Relaxed structures from a DFT study of the aqueous cleavage of the Si-N bond of Si(NHSiH3)2(NH2)-NH2 (a cluster model of silicon nitride) by water (helped by H3PO4); 3 further explicit waters

They can include metastable forms and fragments. Learned potentials proposed many of the starting structures.

The reactants' complex (23 H, 4 N, 8 O, 1 P and 3 Si atoms, singlet), relaxed in B3LYP-D4 in a continuum of water:
39
pbc="F F F"
N 0.938 -1.367 -0.256
Si 1.226 0.159 0.713
N 2.771 0.788 0.402
Si 3.331 1.923 -0.794
N 1.076 -0.346 2.327
Si 1.947 0.127 3.748
N 0.046 1.217 0.041
O -4.112 0.746 -0.929
O -1.553 -1.71 2.522
P -2.373 -1.525 1.285
O -2.796 0.012 1.231
O -1.762 -1.951 -0.028
O -3.762 -2.344 1.37
O 1.607 -0.961 -3.009
O -0.206 1.05 -2.74
O -2.368 -0.704 -2.392
H -0.074 -1.66 -0.22
H 1.485 -2.156 0.107
H 3.528 0.338 0.922
H 2.294 2.958 -1.007
H 3.623 1.278 -2.101
H 4.579 2.543 -0.289
H 0.205 -0.871 2.514
H 1.585 1.485 4.237
H 3.404 0.128 3.467
H 1.641 -0.85 4.82
H 0.152 2.2 0.3
H -0.928 0.955 0.222
H -3.556 0.241 -1.582
H -5.001 0.366 -0.997
H -4.258 -2.188 2.191
H -3.344 0.282 0.428
H 1.197 -1.255 -1.264
H 1.021 -0.168 -3.067
H 2.508 -0.612 -3.084
H -0.072 1.224 -1.768
H -0.27 1.916 -3.168
H -1.629 -0.086 -2.584
H -2.1 -1.18 -1.569

The products' complex (23 H, 4 N, 8 O, 1 P and 3 Si atoms, singlet), relaxed in B3LYP-D4 in a continuum of water:
39
pbc="F F F"
N -1.147 -0.053 -1.265
Si -0.399 -1.584 -0.596
N -0.651 -1.605 1.082
Si -2.094 -1.873 2.001
N -1.199 -2.869 -1.37
Si -1.69 -3.111 -3.02
N -0.104 1.591 2.712
O 1.164 -1.43 -0.989
O 1.814 2.37 -1.875
P 1.653 2.036 -0.295
O 0.147 1.956 0
O 2.35 3.177 0.418
O 2.329 0.673 -0.052
O 0.483 0.643 -3.562
O 1.847 -0.452 2.354
O 1.62 3.863 2.904
H -0.888 0.111 -2.254
H -2.168 -0.008 -1.185
H 0.185 -1.36 1.63
H -2.217 -0.842 3.064
H -2.117 -3.206 2.658
H -3.252 -1.781 1.078
H -1.287 -3.703 -0.782
H -3.079 -3.629 -3.074
H -0.812 -4.077 -3.729
H -1.613 -1.798 -3.701
H -0.202 1.695 1.669
H 0.366 2.454 3.05
H -0.73 0.779 -0.744
H 1.659 -0.607 -0.649
H 1.35 1.73 -2.47
H -1.007 1.451 3.171
H 2.123 -0.026 1.497
H 1.029 -0.12 -3.812
H 0.237 1.06 -4.403
H 2.664 -0.628 2.843
H 0.527 0.782 2.871
H 1.218 4.743 2.856
H 1.891 3.648 1.967

An intermediate (23 H, 4 N, 8 O, 1 P and 3 Si atoms, singlet), relaxed in B3LYP-D4 in a continuum of water:
39
pbc="F F F"
N 1.866 -1.281 0.181
Si 0.774 -0.067 -0.935
N -0.287 1.011 -1.889
Si -1.187 2.339 -1.273
N -0.525 -1.566 -0.959
Si -1.972 -1.327 -2
N 2.175 1.308 -0.744
O -3.33 0.021 1.7
O 0.221 -0.808 2.623
P 0.169 0.613 2.092
O -1.176 1.338 2.562
O 1.308 1.503 2.517
O 0.025 0.563 0.527
O 1.607 -0.78 -2.274
O 3.719 0.6 1.732
O -1.782 -2.216 1.632
H 2.119 -2.128 -0.334
H 4.413 1.249 1.922
H -0.143 1.038 -2.897
H -1.729 3.086 -2.444
H -0.371 3.307 -0.483
H -2.344 1.957 -0.426
H -0.036 -2.407 -1.286
H -1.566 -1.068 -3.392
H -2.69 -2.629 -1.958
H -2.85 -0.298 -1.42
H 2.672 1.437 -1.629
H 2.889 1.134 -0.02
H -2.901 -0.869 1.636
H -1.015 -1.78 2.106
H -0.868 -1.814 -0.013
H -3.462 0.301 0.78
H 1.363 -1.564 1.034
H 1.484 -0.333 -3.121
H -2.011 0.875 2.256
H 1.753 2.21 -0.508
H 2.746 -0.869 0.512
H -1.94 -3.064 2.072
H 2.883 0.976 2.119

An intermediate (23 H, 4 N, 8 O, 1 P and 3 Si atoms, singlet), relaxed in B3LYP-D4 in a continuum of water:
39
pbc="F F F"
N -1.512 1.276 -2.652
Si -0.527 0.786 -0.956
N -0.47 2.461 -0.508
Si 0.365 3.161 0.83
N -1.917 -0.178 -0.463
Si -2.579 -0.117 1.15
N 0.708 0.067 -1.957
O 3.218 -2.895 -1.021
O 1.811 0.063 2.586
P 1.437 -0.53 1.179
O 0.833 -1.949 1.498
O 2.665 -0.595 0.331
O 0.312 0.351 0.594
O -0.201 0.563 4.19
O 0.823 -2.713 -2.445
O -0.804 -2.839 -0.276
H -1.739 0.454 -3.222
H -0.97 1.904 -3.254
H -0.927 3.139 -1.115
H 1.816 2.849 0.852
H 0.224 4.637 0.686
H -0.19 2.794 2.158
H -1.274 -1.982 -0.43
H -4.024 -0.441 1.034
H -1.955 -1.113 2.052
H -2.444 1.218 1.781
H 1.627 -0.012 -1.52
H 0.825 0.439 -2.898
H 3.067 -2.056 -0.518
H 4.027 -2.743 -1.531
H 0.086 0.813 5.083
H -2.658 -0.273 -1.159
H -2.4 1.751 -2.462
H -0.654 1.35 3.845
H 0.199 -2.343 0.791
H 0.703 -1.731 -2.349
H 1.039 0.246 3.211
H -0.242 -2.943 -1.088
H 1.703 -2.869 -2.028

An intermediate (23 H, 4 N, 8 O, 1 P and 3 Si atoms, singlet), relaxed in B3LYP-D4 in a continuum of water:
39
pbc="F F F"
N -2.248 -0.329 -0.572
Si -0.476 -0.781 0.154
N -1.094 -2.25 0.821
Si -0.382 -3.596 1.647
N 0.259 -0.673 -1.407
Si -0.31 -1.021 -3.005
N 1.288 -1.043 0.99
O -1.927 2.41 -1.48
O 1.56 1.821 0.878
P 0.143 1.965 1.379
O 0.131 2.025 2.978
O -0.656 3.132 0.882
O -0.645 0.615 1.08
O 2.357 1.955 -1.676
O 0.221 2.61 -3.246
O 1.025 -0.358 3.887
H -2.209 0.61 -1.017
H -2.923 -0.245 0.195
H -2.085 -2.414 0.644
H 0.059 -3.253 3.025
H 0.817 -4.104 0.929
H -1.403 -4.667 1.72
H 1.273 -0.572 -1.398
H -0.825 -2.414 -3.121
H 0.829 -0.852 -3.936
H -1.423 -0.129 -3.414
H 1.834 -0.189 0.805
H 1.837 -1.839 0.653
H -1.194 2.476 -2.135
H -1.518 2.718 -0.637
H 1.242 -1.087 2.02
H 0.492 1.194 3.391
H -2.667 -0.985 -1.239
H 2.051 1.923 -0.73
H 1.017 2.403 -2.691
H 0.342 3.531 -3.521
H 3.055 2.626 -1.696
H 1.806 -0.364 4.463
H 0.346 -0.847 4.379

An intermediate (23 H, 4 N, 8 O, 1 P and 3 Si atoms, singlet), relaxed in B3LYP-D4 in a continuum of water:
39
pbc="F F F"
N -0.329 2.593 1.178
Si -0.103 0.666 0.738
N -1.804 0.356 1.148
Si -2.346 -0.345 2.611
N 0.583 0.327 2.346
Si 1.529 -1.031 2.795
N 1.648 1.275 0.013
O -2.437 -0.61 -1.975
O 1.436 -3.126 -0.395
P 0.824 -1.778 -1.036
O 1.924 -1.01 -1.737
O -0.318 -2.251 -1.902
O 0.31 -0.972 0.197
O -0.24 -1.308 -4.531
O -0.727 1.143 -1.033
O 0.879 1.016 -3.153
H -0.988 2.681 1.956
H -0.741 3.109 0.395
H -2.54 0.606 0.493
H -1.789 -1.695 2.896
H -2.098 0.477 3.831
H -3.826 -0.5 2.501
H 0.509 1.049 3.06
H 2.723 -1.235 1.924
H 0.799 -2.325 2.808
H 2.029 -0.793 4.178
H 1.628 2.125 -0.559
H 2.068 0.538 -0.574
H -1.74 -1.32 -1.939
H -3.102 -0.866 -1.318
H -0.264 -1.718 -3.637
H 0.089 -0.411 -4.345
H 0.521 3.098 1.452
H 2.291 1.455 0.788
H 1.512 1.713 -3.381
H -1.459 0.534 -1.37
H 2.24 -2.978 0.13
H 1.408 0.28 -2.743
H -0.098 1.229 -1.808

An intermediate (23 H, 4 N, 8 O, 1 P and 3 Si atoms, singlet), relaxed in B3LYP-D4 in a continuum of water:
39
pbc="F F F"
N 0.357 1.923 -0.566
Si -0.04 0.271 0.479
N -0.284 1.221 1.99
Si 0.94 1.9 2.979
N -0.442 -1.342 1.222
Si -1.024 -1.492 2.842
N -1.917 0.545 -0.086
O 1.618 -3.164 0.794
O 1.331 -2.692 -1.764
P 1.209 -1.141 -2.058
O 2.563 -0.473 -1.574
O 1.014 -0.96 -3.523
O 0.092 -0.558 -1.177
O 1.717 0.201 0.732
O -1.718 1.95 -2.662
O -1.244 0.07 -4.567
H -0.213 2.028 -1.418
H 1.488 -2.92 -0.789
H -1.225 1.515 2.241
H 1.86 0.896 3.579
H 0.273 2.614 4.104
H 1.806 2.897 2.285
H -0.897 -1.99 0.577
H 0.018 -1.175 3.848
H -2.241 -0.699 3.173
H -1.398 -2.924 3.036
H -2.487 1.034 0.609
H -2.368 -0.361 -0.236
H 2.47 -2.834 1.119
H -1.911 -0.632 -4.566
H -1.602 1.293 -3.396
H 0.941 -2.48 1.076
H 0.201 2.757 0.005
H 1.978 -0.482 1.364
H 2.435 -0.163 -0.609
H -2.017 1.064 -0.973
H 1.337 1.952 -0.859
H -0.427 -0.349 -4.189
H -2.197 2.699 -3.045

An intermediate (23 H, 4 N, 8 O, 1 P and 3 Si atoms, singlet), relaxed in B3LYP-D4 in a continuum of water:
39
pbc="F F F"
N 0.51 1.973 -2.328
Si 0.693 0.445 -1.064
N 2.236 0.067 -1.743
Si 3.372 -1.23 -1.549
N 0.623 1.544 0.315
Si 2.045 1.922 1.264
N 0.765 -1.101 0.146
O -0.192 -3.143 2.925
O -1.694 -1.287 1.606
P -2.317 -0.09 2.307
O -3.503 0.488 1.407
O -2.853 -0.301 3.682
O -1.219 1.076 2.369
O -0.755 -0.072 -1.693
O -2.152 -2.209 -0.848
O -2.874 1.503 -0.956
H -0.371 2.478 -2.188
H -3.066 -2.085 -1.146
H 2.567 0.733 -2.442
H 2.763 -2.549 -1.862
H 4.499 -0.973 -2.475
H 3.885 -1.313 -0.156
H -0.6 1.136 1.586
H 2.651 0.644 1.707
H 1.63 2.723 2.439
H 3.064 2.689 0.502
H -0.097 -1.125 0.728
H 1.545 -1.101 0.812
H -0.774 -2.467 2.499
H -3.247 0.835 0.499
H 0.106 2.402 0.103
H -0.714 -3.485 3.665
H 0.502 1.66 -3.304
H -2.144 0.954 -1.328
H -1.195 -0.918 -1.408
H 0.792 -2.007 -0.334
H 1.26 2.667 -2.243
H -3.601 1.43 -1.593
H -2.139 -1.913 0.1
